Relaxed structures from a DFT study of As on P's site at the In core of the 90° Shockley partial in InP (F-43m)

They can include metastable forms and reference structures, such as a clean host or a free molecule. Learned potentials proposed many of the starting structures, and made any amorphous part.

The defect in the dipole's cell (AsIn288P287, charge +3, net moment 1 μB), relaxed in r2SCAN:
576
Lattice="20.4103 -20.5032 0.021 22.9027 20.5032 -0.0398 0 0 16.707" pbc="T T T"
P 11.42 -10.684 0.015
In 28.279 -9.81 0.004
P 21.137 -7.263 0.008
P 28.304 -7.26 0.009
In 16.332 -6.403 0.003
In 23.545 -6.397 0.005
In 30.703 -6.421 0.028
P 30.782 -3.859 0.012
P 37.695 -3.925 -0.003
P 16.471 -3.843 0.007
P 23.69 -3.838 0.003
In 18.924 -2.989 0.009
In 26.098 -2.957 -0.004
P 19.314 -0.449 0.022
In 21.737 0.439 -0.007
P 36.884 2.933 -0.012
P 22.062 2.985 -0.001
P 15.019 3.111 -0.007
In 17.401 3.914 0.002
In 24.485 3.86 -0.008
P 24.595 6.414 -0.004
P 31.884 6.35 0.035
P 17.444 6.451 0.011
In 34.309 7.234 -0.013
In 19.841 7.287 0
In 27.018 7.253 -0.001
P 12.653 9.816 -0.01
P 19.841 9.835 0.006
P 27.05 9.815 -0.009
In 15.051 10.645 0.036
In 22.238 10.689 -0.01
In 29.47 10.658 0.001
P 22.18 13.247 -0.019
P 29.437 13.226 -0.025
In 17.396 14.032 -0.004
In 24.582 14.09 -0.03
In 31.868 3.771 0.111
P 15.008 13.188 0.091
In 14.589 0.602 0.197
In 33.186 -3.082 0.289
P 33.937 -0.613 0.899
In 12.042 0.698 1.317
P 36.011 -0.629 1.737
In 12.666 -6.314 2.04
P 12.73 -3.713 1.964
P 30.045 -0.497 2.008
In 25.375 0.444 1.997
In 40.862 0.447 2.025
P 11.457 3.098 1.972
In 6.751 3.913 2.009
In 13.826 3.996 2.043
In 9.072 7.297 2.049
In 23.226 17.507 2.038
P 22.87 20.058 2.021
P 17.635 -17.509 2.08
In 20.039 -16.646 2.082
P 19.917 -14.095 2.086
P 27.093 -14.058 2.075
In 15.03 -13.273 2.093
In 22.316 -13.235 2.084
P 15.038 -10.692 2.091
P 22.288 -10.683 2.088
P 29.453 -10.673 2.09
In 31.862 -9.882 2.094
In 10.215 -9.797 2.107
In 17.463 -9.829 2.094
In 24.683 -9.816 2.089
P 31.845 -7.35 2.097
P 17.516 -7.26 2.103
P 24.721 -7.265 2.09
P 10.232 -7.206 2.089
In 19.944 -6.408 2.097
In 27.119 -6.415 2.09
P 5.199 -3.857 2.086
P 27.224 -3.86 2.081
P 20.092 -3.847 2.105
In 36.515 -3.14 2.101
In 7.627 -3.035 2.104
In 15.267 -2.952 2.077
In 22.52 -2.971 2.087
In 29.621 -3.036 2.096
P 7.133 -0.48 2.07
P 22.926 -0.43 2.068
In 4.674 0.43 2.05
In 18.227 0.432 2.14
P 4.402 2.979 2.058
P 18.495 2.982 2.097
P 25.703 2.989 2.067
In 35.547 3.712 2.076
In 28.161 3.816 2.074
In 20.899 3.853 2.093
P 35.511 6.309 2.064
P 21 6.407 2.091
P 28.24 6.383 2.081
P 13.853 6.512 2.086
In 30.675 7.221 2.128
In 16.266 7.289 2.1
In 23.403 7.272 2.086
P 16.251 9.826 2.12
P 23.43 9.83 2.081
P 30.704 9.804 2.09
In 18.645 10.673 2.096
In 25.841 10.676 2.077
P 18.589 13.222 2.094
P 25.798 13.239 2.063
In 20.974 14.087 2.073
In 28.211 14.08 2.064
P 20.842 16.644 2.051
In 34.227 -6.53 2.226
P 15.823 -0.445 2.172
P 33.036 2.88 2.249
P 34.166 -3.995 2.412
In 32.35 0.414 2.649
As 11.96 -0.343 3.879
P 39.577 -0.437 4.042
In 28.822 0.426 4.04
In 37.09 0.426 3.983
In 11.556 -2.959 4.119
P 3.559 -0.463 4.149
P 26.433 -0.439 4.135
In 1.139 0.434 4.139
In 7.89 0.655 4.143
P 14.903 3.006 4.134
P 36.858 2.968 4.143
P 7.945 3.137 4.14
In 39.294 3.837 4.122
In 10.363 3.931 4.09
P 10.27 6.463 4.136
P 29.488 13.277 4.149
P 24.439 16.64 4.131
In 19.641 17.526 4.128
P 21.239 -17.521 4.169
In 23.623 -16.648 4.169
P 16.28 -14.106 4.174
P 23.509 -14.102 4.173
In 18.697 -13.247 4.173
In 25.892 -13.233 4.17
P 11.422 -10.695 4.189
P 18.678 -10.688 4.177
P 25.857 -10.691 4.176
In 28.25 -9.855 4.176
In 13.833 -9.785 4.17
In 21.09 -9.83 4.176
P 21.139 -7.273 4.179
P 28.249 -7.321 4.18
P 13.861 -7.193 4.153
In 30.661 -6.583 4.191
In 16.312 -6.378 4.188
In 23.544 -6.403 4.177
In 9.01 -6.33 4.18
P 30.639 -4.064 4.168
P 37.707 -3.9 4.202
P 16.425 -3.809 4.201
P 23.683 -3.848 4.173
P 9.024 -3.718 4.169
In 3.936 -3.016 4.168
In 18.898 -2.973 4.188
In 26.088 -2.984 4.167
P 19.328 -0.437 4.249
In 21.771 0.435 4.184
In 14.594 0.455 4.204
P 29.354 2.943 4.184
P 22.079 2.983 4.173
In 17.32 3.846 4.175
In 24.501 3.851 4.159
P 31.879 6.342 4.24
P 17.408 6.4 4.189
P 24.61 6.412 4.167
In 34.31 7.219 4.159
In 12.664 7.313 4.174
In 19.81 7.255 4.178
In 27.03 7.264 4.166
P 12.642 9.842 4.18
P 19.829 9.808 4.18
P 27.07 9.833 4.162
In 15.056 10.628 4.216
In 22.226 10.674 4.171
In 29.492 10.693 4.17
P 22.174 13.232 4.161
In 17.397 14.049 4.188
In 24.574 14.081 4.151
In 31.85 3.763 4.332
P 15.027 13.162 4.268
In 32.925 -3.12 4.491
P 32.248 -0.633 5.128
P 30.169 -0.631 5.951
P 36.127 -0.501 6.129
In 40.821 0.435 6.135
P 5.209 -3.853 6.25
In 29.581 -3.123 6.242
In 7.634 -3.016 6.236
In 4.691 0.435 6.235
In 11.348 0.677 6.156
P 4.411 2.983 6.232
In 28.126 3.846 6.246
P 35.56 6.397 6.249
In 9.076 7.301 6.226
P 25.803 13.238 6.238
In 20.975 14.094 6.246
In 28.216 14.081 6.234
P 20.838 16.653 6.219
In 23.223 17.515 6.216
P 22.859 20.066 6.173
P 17.611 -17.517 6.253
In 20.023 -16.657 6.256
P 19.906 -14.103 6.264
P 27.096 -14.051 6.264
In 15.073 -13.228 6.263
In 22.308 -13.244 6.264
P 15.054 -10.66 6.255
P 22.279 -10.69 6.268
P 29.456 -10.667 6.263
In 31.859 -9.857 6.294
In 10.216 -9.803 6.278
In 17.479 -9.819 6.264
In 24.675 -9.825 6.264
P 17.529 -7.258 6.262
P 24.707 -7.275 6.268
P 31.846 -7.324 6.303
P 10.229 -7.21 6.272
In 19.954 -6.407 6.266
In 27.107 -6.443 6.27
In 12.668 -6.339 6.265
P 20.1 -3.851 6.265
P 27.188 -3.893 6.266
P 12.731 -3.74 6.268
In 22.526 -2.978 6.264
In 36.508 -3.046 6.273
In 15.24 -2.921 6.302
P 7.15 -0.456 6.253
P 22.928 -0.438 6.272
In 18.08 0.439 6.31
In 25.343 0.458 6.252
P 18.476 2.978 6.265
P 25.683 2.999 6.258
P 11.463 3.161 6.25
In 20.891 3.843 6.256
In 35.642 3.838 6.274
In 6.758 3.921 6.269
In 13.9 3.938 6.259
P 20.999 6.401 6.264
P 28.229 6.405 6.262
P 13.848 6.468 6.255
In 30.661 7.246 6.305
In 16.256 7.278 6.28
In 23.405 7.264 6.254
P 16.249 9.817 6.304
P 23.433 9.825 6.256
P 30.698 9.821 6.266
In 18.646 10.66 6.268
In 25.845 10.672 6.25
P 18.596 13.208 6.267
In 34.239 -6.519 6.371
P 15.583 -0.367 6.403
P 33.222 2.938 6.429
P 34.191 -3.979 6.486
In 33.846 0.463 6.818
P 10.534 -0.509 8.201
In 29.121 0.434 8.193
In 37.363 0.403 8.162
P 21.239 -17.522 8.34
In 23.625 -16.651 8.345
P 23.52 -14.098 8.347
In 25.896 -13.195 8.347
In 28.279 -9.807 8.349
P 13.892 -7.238 8.334
P 16.473 -3.841 8.348
In 3.966 -3.002 8.347
In 11.296 -3.008 8.286
In 26.098 -2.958 8.347
P 39.754 -0.454 8.266
P 3.596 -0.447 8.346
P 26.63 -0.431 8.264
In 1.139 0.43 8.311
In 21.736 0.44 8.337
P 36.885 2.934 8.341
P 7.956 3.032 8.326
P 22.062 2.986 8.349
P 29.389 2.973 8.312
In 24.485 3.861 8.344
In 39.296 3.852 8.316
P 24.596 6.416 8.35
P 10.263 6.507 8.323
In 34.308 7.234 8.342
In 12.675 7.295 8.348
P 12.655 9.823 8.349
P 27.051 9.818 8.345
In 22.242 10.694 8.344
P 29.438 13.23 8.331
P 22.186 13.252 8.335
In 24.588 14.097 8.327
P 24.461 16.658 8.304
In 19.642 17.494 8.316
P 16.283 -14.093 8.356
In 18.7 -13.238 8.355
P 11.42 -10.684 8.372
P 18.676 -10.677 8.357
P 25.879 -10.652 8.351
In 13.843 -9.815 8.352
In 21.089 -9.822 8.356
P 21.137 -7.263 8.36
P 28.304 -7.258 8.358
In 8.95 -6.416 8.362
In 16.333 -6.402 8.352
In 23.546 -6.397 8.358
In 30.703 -6.421 8.38
P 30.782 -3.858 8.365
P 37.696 -3.924 8.351
P 8.861 -3.845 8.356
P 23.691 -3.838 8.355
In 18.925 -2.988 8.357
P 19.313 -0.447 8.354
In 8.189 0.494 8.381
P 15.021 3.114 8.363
In 17.404 3.916 8.365
In 10.297 3.991 8.355
P 31.884 6.35 8.39
P 17.448 6.454 8.367
In 19.844 7.29 8.355
In 27.018 7.255 8.353
P 19.845 9.838 8.36
In 15.054 10.649 8.393
In 29.47 10.661 8.356
P 15.01 13.191 8.446
In 17.397 14.034 8.35
In 31.867 3.771 8.464
In 33.186 -3.082 8.643
In 14.55 0.61 8.569
P 33.935 -0.612 9.253
In 12.065 0.638 9.877
P 36.01 -0.627 10.089
P 12.757 -3.737 10.318
In 25.375 0.444 10.347
P 17.636 -17.508 10.431
In 20.041 -16.646 10.432
P 19.918 -14.094 10.437
P 27.091 -14.05 10.427
In 15.031 -13.274 10.447
In 22.318 -13.235 10.435
P 15.039 -10.693 10.446
P 22.288 -10.682 10.439
P 29.45 -10.65 10.441
In 17.464 -9.828 10.447
In 24.684 -9.815 10.441
P 24.721 -7.264 10.443
P 10.234 -7.2 10.448
In 19.945 -6.407 10.449
In 27.118 -6.413 10.441
In 12.675 -6.331 10.397
P 27.223 -3.859 10.433
P 5.222 -3.835 10.446
In 22.521 -2.97 10.439
In 29.62 -3.035 10.449
In 15.286 -2.947 10.425
P 30.044 -0.496 10.361
P 22.926 -0.428 10.414
In 4.756 0.44 10.447
In 40.865 0.449 10.371
P 4.401 2.981 10.414
P 25.704 2.989 10.419
P 11.451 3.073 10.392
In 35.547 3.712 10.428
In 28.162 3.817 10.426
In 6.747 3.918 10.39
In 20.907 3.857 10.446
In 13.817 3.984 10.415
P 35.511 6.309 10.418
P 21.005 6.411 10.445
P 28.241 6.385 10.434
P 13.854 6.504 10.449
In 9.06 7.326 10.405
In 23.408 7.277 10.441
P 23.436 9.836 10.436
P 30.705 9.807 10.444
In 18.646 10.673 10.45
In 25.846 10.686 10.432
P 18.59 13.222 10.448
P 25.809 13.25 10.419
In 20.976 14.088 10.427
In 28.223 14.099 10.422
P 20.844 16.645 10.404
In 23.228 17.509 10.391
P 22.875 20.06 10.36
In 31.863 -9.875 10.451
In 10.215 -9.793 10.464
P 17.516 -7.258 10.453
P 31.846 -7.345 10.452
P 20.092 -3.845 10.455
In 36.515 -3.138 10.454
In 7.641 -2.967 10.472
P 7.22 -0.41 10.531
P 15.855 -0.443 10.501
In 18.251 0.433 10.481
P 18.507 2.984 10.453
In 30.676 7.223 10.482
In 16.266 7.286 10.456
P 16.253 9.824 10.475
In 34.228 -6.527 10.581
P 33.036 2.88 10.602
P 34.166 -3.992 10.766
In 32.349 0.414 11.002
P 12.229 -0.424 12.248
In 37.09 0.427 12.334
P 39.577 -0.436 12.388
In 28.82 0.426 12.394
P 21.233 -17.518 12.522
In 23.619 -16.644 12.521
P 16.281 -14.106 12.528
P 23.507 -14.098 12.526
In 18.698 -13.246 12.525
In 25.892 -13.23 12.525
P 11.424 -10.695 12.543
P 18.679 -10.686 12.53
P 25.855 -10.688 12.53
In 13.836 -9.787 12.526
In 21.091 -9.829 12.529
In 28.245 -9.844 12.53
P 21.139 -7.271 12.533
P 28.246 -7.312 12.534
P 13.865 -7.198 12.513
In 30.66 -6.58 12.545
In 16.316 -6.379 12.54
In 23.545 -6.403 12.531
In 9.023 -6.29 12.536
P 30.639 -4.061 12.522
P 23.681 -3.847 12.527
P 9.052 -3.671 12.529
In 3.935 -3.01 12.521
In 18.903 -2.973 12.541
In 26.088 -2.985 12.521
In 11.603 -2.927 12.458
P 3.543 -0.462 12.486
P 26.43 -0.438 12.489
In 1.131 0.437 12.482
In 21.782 0.437 12.535
P 29.354 2.943 12.538
P 14.922 2.987 12.488
P 22.086 2.985 12.526
P 36.858 2.969 12.496
P 7.923 3.13 12.493
In 17.327 3.844 12.53
In 39.295 3.838 12.473
In 24.507 3.854 12.512
In 10.305 3.995 12.471
P 17.411 6.397 12.543
P 24.614 6.415 12.52
P 10.266 6.517 12.485
In 34.31 7.219 12.512
In 12.669 7.321 12.534
In 19.812 7.255 12.532
In 27.035 7.269 12.519
P 12.647 9.85 12.535
P 19.83 9.808 12.533
P 27.077 9.84 12.515
In 22.226 10.675 12.524
In 29.498 10.706 12.524
P 22.175 13.233 12.514
P 29.503 13.293 12.503
In 17.398 14.051 12.542
In 24.575 14.083 12.504
P 24.439 16.641 12.484
In 19.641 17.527 12.479
P 37.707 -3.899 12.555
P 16.432 -3.81 12.553
P 19.342 -0.438 12.596
In 14.679 0.431 12.576
In 8.264 0.622 12.629
P 31.88 6.342 12.594
In 15.06 10.632 12.57
P 15.029 13.166 12.621
In 31.85 3.763 12.685
In 32.925 -3.118 12.845
P 32.248 -0.631 13.483
In 10.952 0.639 14.131
P 30.168 -0.629 14.305
P 36.129 -0.499 14.482
In 40.812 0.434 14.483
P 22.845 20.064 14.514
P 17.607 -17.517 14.607
In 20.018 -16.656 14.608
P 19.905 -14.101 14.618
P 27.09 -14.053 14.62
In 15.074 -13.228 14.618
In 22.307 -13.243 14.617
P 15.055 -10.659 14.612
P 22.279 -10.689 14.622
P 29.451 -10.651 14.618
In 31.858 -9.854 14.647
In 10.217 -9.798 14.628
In 17.48 -9.818 14.618
In 24.675 -9.824 14.619
P 17.529 -7.256 14.617
P 24.707 -7.274 14.623
P 10.233 -7.205 14.621
In 19.954 -6.406 14.621
In 27.107 -6.442 14.628
In 12.669 -6.327 14.619
P 5.207 -3.858 14.598
P 27.187 -3.892 14.622
P 20.099 -3.849 14.622
P 12.737 -3.729 14.624
In 29.581 -3.122 14.596
In 7.621 -2.979 14.59
In 22.526 -2.977 14.619
In 36.509 -3.045 14.627
P 7.048 -0.457 14.59
P 22.926 -0.437 14.63
In 4.648 0.444 14.575
In 25.342 0.458 14.607
P 4.394 2.99 14.588
P 18.487 2.977 14.618
P 25.684 3 14.613
P 11.435 3.089 14.551
In 20.899 3.844 14.609
In 28.126 3.847 14.6
In 35.643 3.837 14.627
In 6.75 3.913 14.604
In 13.856 3.889 14.593
P 13.839 6.433 14.604
P 21.001 6.401 14.617
P 28.23 6.407 14.616
P 35.562 6.397 14.602
In 9.062 7.32 14.576
In 16.243 7.263 14.632
In 23.407 7.265 14.607
P 23.434 9.825 14.609
P 30.7 9.824 14.618
In 18.64 10.653 14.621
In 25.845 10.671 14.603
P 18.593 13.202 14.619
P 25.802 13.235 14.59
In 20.971 14.091 14.598
In 28.216 14.08 14.584
P 20.833 16.65 14.572
In 23.217 17.513 14.566
P 31.846 -7.321 14.657
In 34.239 -6.517 14.724
In 15.248 -2.931 14.66
In 18.117 0.436 14.668
In 30.663 7.249 14.658
P 16.244 9.805 14.656
P 34.192 -3.977 14.84
P 15.642 -0.388 14.771
P 33.223 2.938 14.782
In 33.847 0.463 15.172
P 10.51 -0.481 16.386
In 29.121 0.434 16.547
In 37.365 0.402 16.517
In 11.28 -2.961 16.622
P 39.756 -0.454 16.622
P 26.63 -0.431 16.62
In 10.28 3.98 16.63
P 21.229 -17.521 16.695
In 23.615 -16.647 16.696
P 16.283 -14.094 16.711
P 23.517 -14.096 16.704
In 18.699 -13.238 16.709
In 25.896 -13.197 16.7
P 18.676 -10.677 16.711
P 25.879 -10.654 16.708
In 13.841 -9.809 16.707
In 21.089 -9.822 16.71
P 13.889 -7.231 16.69
In 8.95 -6.417 16.709
P 8.86 -3.849 16.693
In 3.954 -3.012 16.688
P 3.536 -0.463 16.674
In 1.098 0.429 16.662
In 8.163 0.461 16.667
P 7.945 3.01 16.664
P 29.389 2.973 16.666
In 39.295 3.851 16.671
P 10.257 6.499 16.658
In 12.67 7.286 16.686
P 24.449 16.65 16.655
In 19.64 17.493 16.669
